Relaxed surfaces of AgCoO2 (R-3m)

Miller indices refer to the conventional cell with roughly a = 2.9 Å, c = 18.3 Å. A slab's termination, or an adsorbate's site, needn't be the most stable one. Unless it was free, the lattice is the bulk crystal's, which may come from another functional.

A (0 1 -1 11) slab (16 Ag, 16 Co and 32 O atoms), relaxed in r2SCAN+U:
64
Lattice="2.8671 0 0 0 21.9483 0 0 0 25.4907" pbc="T T F"
Ag 0 21.927 7.208
O 1.434 3.244 7.649
O 0 14.248 7.683
Co 0 4.424 8.06
Co 1.434 15.388 8.093
O 1.434 5.621 8.277
O 0 16.587 8.325
Ag 0 8.977 8.547
Ag 1.434 19.843 8.452
O 0 1.183 8.994
O 1.434 12.098 8.986
Co 1.434 2.385 9.32
Co 0 13.288 9.297
O 0 3.592 9.691
O 1.434 14.521 9.7
Ag 1.434 6.893 9.897
Ag 0 17.852 9.934
O 1.434 21.049 10.341
O 0 10.089 10.362
Co 0 0.314 10.682
Co 1.434 11.301 10.679
O 1.434 1.526 11.045
O 0 12.498 11.038
Ag 0 4.849 11.362
Ag 1.434 15.787 11.37
O 1.434 8.028 11.691
O 0 19.001 11.698
Co 1.434 20.216 12.048
Co 0 9.239 12.055
O 1.434 10.439 12.41
O 0 21.423 12.395
Ag 1.434 2.744 12.746
Ag 0 13.699 12.745
O 0 6.004 13.081
O 1.434 16.968 13.096
Co 1.434 7.203 13.435
Co 0 18.175 13.443
O 0 8.415 13.8
O 1.434 19.39 13.793
Ag 0 0.656 14.121
Ag 1.434 11.594 14.128
O 0 14.917 14.446
O 1.434 3.945 14.452
Co 0 5.142 14.812
Co 1.434 16.129 14.808
O 1.434 6.354 15.129
O 0 17.342 15.15
Ag 0 9.55 15.594
Ag 1.434 20.539 15.557
O 0 1.922 15.791
O 1.434 12.851 15.8
Co 1.434 3.155 16.193
Co 0 14.058 16.17
O 0 4.345 16.504
O 1.434 15.26 16.496
Ag 1.434 7.466 16.944
Ag 0 18.548 17.039
O 0 10.822 17.214
O 1.434 21.804 17.166
Co 0 1.055 17.398
Co 1.434 12.019 17.431
O 1.434 2.195 17.808
O 0 13.199 17.842
Ag 1.434 16.464 18.282

A (0001) slab (3 Ag, 3 Co and 6 O atoms), relaxed in r2SCAN+U with the first 4 atoms held:
12
Lattice="2.8671 0 0 -1.4336 2.483 0 0 0 30.6783" pbc="T T F"
O 0 1.655 13.327
Co 0 0 14.288
O 1.434 0.828 15.248
Ag 1.434 0.828 17.351
O 0 0 7.283
Co 1.434 0.828 8.138
O 0 1.655 9.13
Ag 0 1.655 11.223
O 1.434 0.828 19.453
Co 0 1.655 20.419
O 0 0 21.367
Ag 0 0 23.587

A (0 2 -2 13) slab (22 Ag, 22 Co and 44 O atoms), relaxed in r2SCAN+U:
88
Lattice="2.8671 0 0 0 32.6154 0 0 0 24.6856" pbc="T T F"
O 0 3.876 7.338
O 0 1.429 7.375
Co 1.434 2.675 7.448
Ag 0 14.97 7.509
O 1.434 8.913 7.91
O 1.434 11.379 7.934
Ag 1.434 30.765 7.909
Co 0 10.161 8.012
Ag 0 5.613 8.437
O 0 16.834 8.644
Ag 1.434 22.586 8.622
O 0 27.325 8.655
O 0 24.832 8.76
Co 1.434 26.133 8.792
Co 1.434 18.079 8.943
Ag 1.434 13.126 9.021
O 0 19.267 9.041
Co 0 1.063 9.212
O 1.434 2.32 9.245
O 1.434 32.431 9.222
O 0 7.238 9.775
Co 1.434 8.505 9.751
O 0 9.762 9.792
Ag 0 29.101 9.755
O 1.434 14.896 10.29
Ag 1.434 4.065 10.429
Co 0 16.175 10.454
Ag 0 20.656 10.585
O 1.434 25.872 10.605
O 1.434 17.417 10.655
O 1.434 23.382 10.672
Co 0 24.617 10.653
Ag 0 11.487 10.937
O 0 0.703 11.107
O 0 30.774 11.072
Co 1.434 32.055 11.081
O 1.434 8.201 11.649
O 1.434 5.707 11.734
Co 0 6.955 11.685
Ag 1.434 27.605 11.789
O 0 13.17 12.143
Co 1.434 14.433 12.173
Ag 0 2.42 12.343
O 0 15.673 12.285
Ag 1.434 18.728 12.343
O 0 21.782 12.401
Co 1.434 23.023 12.513
O 0 24.285 12.542
Ag 1.434 9.85 12.897
O 1.434 29.254 13.036
Co 0 30.5 13.001
O 1.434 31.748 12.952
O 0 4.137 13.578
Co 1.434 5.4 13.605
O 0 6.681 13.614
Ag 0 25.968 13.749
Co 0 12.838 14.032
O 1.434 14.073 14.013
O 1.434 20.038 14.031
O 1.434 11.584 14.08
Ag 0 16.8 14.101
Co 0 21.281 14.232
Ag 1.434 0.775 14.256
O 1.434 22.559 14.396
Ag 0 8.354 14.93
O 0 27.694 14.893
Co 1.434 28.95 14.935
O 0 30.217 14.91
O 1.434 2.519 15.44
Co 0 3.776 15.474
O 1.434 5.024 15.464
O 0 18.188 15.644
Co 1.434 19.376 15.743
Ag 1.434 24.329 15.665
Co 1.434 11.322 15.893
O 0 12.623 15.925
O 0 10.13 16.03
O 0 20.621 16.041
Ag 1.434 14.869 16.063
Ag 0 31.842 16.248
Co 0 27.294 16.674
Ag 1.434 6.69 16.777
O 1.434 26.076 16.751
O 1.434 28.542 16.776
Co 1.434 2.165 17.238
Ag 0 22.485 17.176
O 0 0.963 17.347
O 0 3.411 17.311

A (0 2 -2 13) slab (22 Ag, 22 Co and 44 O atoms), relaxed in r2SCAN+U:
88
Lattice="2.8671 0 0 0 32.6154 0 0 0 24.6622" pbc="T T F"
Ag 0 32.522 7.291
O 0 10.592 7.727
O 0 13.053 7.725
Co 1.434 11.851 7.808
O 1.434 26.84 7.775
O 1.434 29.298 7.8
Co 0 28.086 7.88
Ag 1.434 7.571 7.993
Ag 0 23.587 8.165
O 0 1.678 8.585
O 1.434 17.903 8.599
O 1.434 20.364 8.632
Co 1.434 2.947 8.742
O 0 4.138 8.697
Co 0 19.145 8.711
Ag 0 14.716 8.948
Ag 1.434 30.909 9.06
O 1.434 9.001 9.567
Co 0 10.244 9.566
O 1.434 11.491 9.602
O 0 25.204 9.58
Co 1.434 26.448 9.61
O 0 27.707 9.674
Ag 0 5.842 9.882
Ag 1.434 21.942 9.94
Co 0 1.195 10.45
O 0 16.216 10.423
Co 1.434 17.479 10.436
O 1.434 32.538 10.427
O 1.434 2.458 10.511
O 0 18.737 10.496
Ag 1.434 13.13 10.91
Ag 0 29.324 10.999
O 0 7.352 11.35
Co 1.434 8.611 11.412
O 1.434 23.524 11.364
Co 0 24.788 11.429
O 0 9.863 11.456
O 1.434 26.046 11.494
Ag 1.434 4.151 11.792
Ag 0 20.317 11.853
O 0 0.828 12.317
O 1.434 14.633 12.339
Co 0 15.879 12.331
O 1.434 17.125 12.323
O 0 30.931 12.346
Co 1.434 32.187 12.331
Ag 0 11.442 12.809
Ag 1.434 27.608 12.87
O 1.434 5.713 13.168
Co 0 6.971 13.233
O 0 21.896 13.206
Co 1.434 23.148 13.25
O 1.434 8.235 13.298
O 0 24.407 13.312
Ag 0 2.434 13.664
Ag 1.434 18.629 13.752
O 0 13.022 14.167
Co 1.434 14.28 14.226
O 0 15.543 14.24
O 1.434 29.3 14.151
Co 0 30.564 14.212
O 1.434 31.836 14.235
Ag 1.434 9.816 14.723
Ag 0 25.917 14.781
O 0 4.052 14.988
Co 1.434 5.311 15.052
O 0 6.555 15.082
O 1.434 20.268 15.06
Co 0 21.515 15.096
O 1.434 22.758 15.095
Ag 1.434 0.85 15.602
Ag 0 17.043 15.715
Co 1.434 28.812 15.92
O 1.434 11.395 16.031
Co 0 12.614 15.951
O 0 27.621 15.965
O 1.434 13.856 16.063
O 0 30.08 16.077
Ag 0 8.172 16.497
Ag 1.434 24.188 16.669
Co 0 3.673 16.782
O 1.434 2.461 16.862
O 1.434 4.918 16.887
O 0 18.706 16.937
Co 1.434 19.907 16.854
O 0 21.167 16.935
Ag 0 31.852 17.371

A (0 1 -1 11) slab (8 Ag, 8 Co and 16 O atoms), relaxed in r2SCAN+U with the first 12 atoms held:
32
Lattice="2.8671 0 0 1.4336 10.9741 0 0 0 25.1322" pbc="T T F"
O 1.434 10.474 10.642
Ag 1.434 2.734 11
O 2.867 5.969 11.359
Co 1.434 7.191 11.694
O 2.867 8.414 12.028
Ag 2.867 0.674 12.387
O 1.434 3.909 12.745
Co 2.867 5.131 13.08
O 1.434 6.354 13.415
Ag 2.867 9.589 13.773
O 2.867 1.849 14.132
Co 1.434 3.072 14.466
O 2.867 1.242 7.291
Co 1.434 2.382 7.705
O 2.867 3.58 7.946
Ag 1.433 6.885 8.207
O 2.867 10.061 8.599
Co 2.867 0.278 8.902
O 1.434 1.507 9.306
Ag 2.867 4.823 9.58
O 1.434 8.044 9.992
Co 2.867 9.266 10.295
O 2.867 4.293 14.791
Ag 1.434 7.505 15.19
O 2.867 10.789 15.476
Co 2.867 1.013 15.855
O 1.434 2.22 16.171
Ag 2.867 5.523 16.666
O 1.434 8.739 16.836
Co 2.867 9.932 17.088
O 2.867 0.131 17.52
Ag 1.434 3.459 17.933

A (01-15) slab (7 Ag, 7 Co and 14 O atoms), relaxed in r2SCAN+U with the first 10 atoms held:
28
Lattice="2.8671 0 0 1.4336 7.3938 0 0 0 27.9231" pbc="T T F"
Co 2.867 2.057 11.464
O 1.434 0.798 11.612
Ag 1.434 5.059 12.492
O 2.867 1.927 13.373
Co 1.434 0.668 13.521
O 1.434 6.802 13.67
Ag 2.867 3.67 14.55
O 1.434 0.537 15.431
Co 1.434 6.672 15.579
O 2.867 5.413 15.727
O 1.434 6.088 7.312
Co 2.867 4.9 7.519
O 1.434 3.66 7.556
Ag 2.867 0.495 8.297
O 2.867 4.698 9.337
Co 1.434 3.445 9.421
O 2.867 2.187 9.547
Ag 2.867 6.495 10.405
O 1.434 3.304 11.346
Ag 1.434 2.256 16.607
O 1.434 6.544 17.506
Co 2.867 5.293 17.631
O 1.434 4.039 17.74
Ag 2.867 0.871 18.706
O 2.867 5.08 19.543
Co 1.434 3.81 19.559
O 2.867 2.639 19.755
Ag 2.867 6.932 20.739

A (0 2 -2 13) slab (11 Ag, 11 Co and 22 O atoms), relaxed in r2SCAN+U with the first 16 atoms held:
44
Lattice="2.8671 0 0 1.4336 16.3077 0 0 0 24.2074" pbc="T T F"
Ag 1.434 4.058 10.477
O 1.434 14.612 10.932
Co 2.867 15.879 10.943
O 2.867 0.839 10.955
Ag 2.867 11.393 11.41
O 1.434 5.639 11.865
Co 2.867 6.906 11.876
O 1.434 8.174 11.888
Ag 2.867 2.42 12.343
O 2.867 12.973 12.798
Co 1.434 14.241 12.809
O 2.867 15.509 12.821
Ag 1.434 9.755 13.276
O 2.867 4 13.73
Co 1.434 5.268 13.742
O 2.867 6.536 13.754
O 2.867 1.613 7.248
O 2.867 4.069 7.324
Co 1.434 2.863 7.367
Ag 2.867 14.65 7.664
O 1.434 8.969 8.173
O 1.434 11.434 8.22
Co 2.867 10.212 8.289
Ag 2.867 5.724 8.546
Co 2.867 1.201 9.077
O 1.434 2.447 9.146
O 2.867 16.255 9.078
Ag 1.434 13.037 9.501
O 2.867 7.264 9.987
Co 1.434 8.535 10
O 2.867 9.791 10.072
Ag 1.434 0.737 14.256
O 1.434 11.354 14.619
Co 2.867 12.606 14.674
O 1.434 13.855 14.674
Ag 2.867 8.152 15.149
Co 2.867 3.543 15.498
O 1.434 2.352 15.551
O 1.434 4.81 15.632
Ag 1.433 15.415 16.13
Co 1.434 10.957 16.402
O 2.867 9.741 16.462
O 2.867 12.208 16.515
Ag 1.434 6.571 16.921

A (1 1 -2 12) slab (10 Ag, 10 Co and 20 O atoms), relaxed in r2SCAN+U:
40
Lattice="4.966 0 0 1.6553 8.3919 0 0 0 24.6011" pbc="T T F"
O 2.973 3.568 7.28
Ag 5.801 5.858 7.59
Co 2.381 2.013 7.821
O 1.671 0.204 7.998
O 0.752 2.46 8.358
Ag 3.269 5.067 8.584
Co 5.032 0.816 8.718
O 5.802 7.536 9
O 3.329 1.526 9.315
Ag 5.754 4.047 9.697
Co 4.155 8.235 9.665
O 3.329 6.552 10.048
O 0.833 0.528 10.36
Ag 3.294 3.096 10.737
Co 1.661 7.241 10.713
O 5.798 5.575 11.124
O 4.982 7.945 11.376
Ag 0.818 2.104 11.789
Co 4.143 6.279 11.766
O 3.304 4.611 12.186
O 2.49 6.982 12.415
Ag 3.32 1.097 12.812
Co 1.651 5.314 12.835
O 0.811 3.648 13.225
O 4.962 6.018 13.477
Ag 0.845 0.105 13.864
Co 4.132 4.352 13.888
O 3.305 2.673 14.241
O 2.464 5.041 14.554
Co 1.639 3.358 14.936
Ag 5.006 7.546 14.904
O 0.809 1.675 15.286
O 4.957 4.057 15.601
Co 4.073 2.385 15.883
Ag 2.525 6.526 16.018
O 3.386 0.741 16.243
O 2.467 2.997 16.603
Co 1.757 1.188 16.78
Ag 4.959 5.735 17.011
O 2.82 8.025 17.321
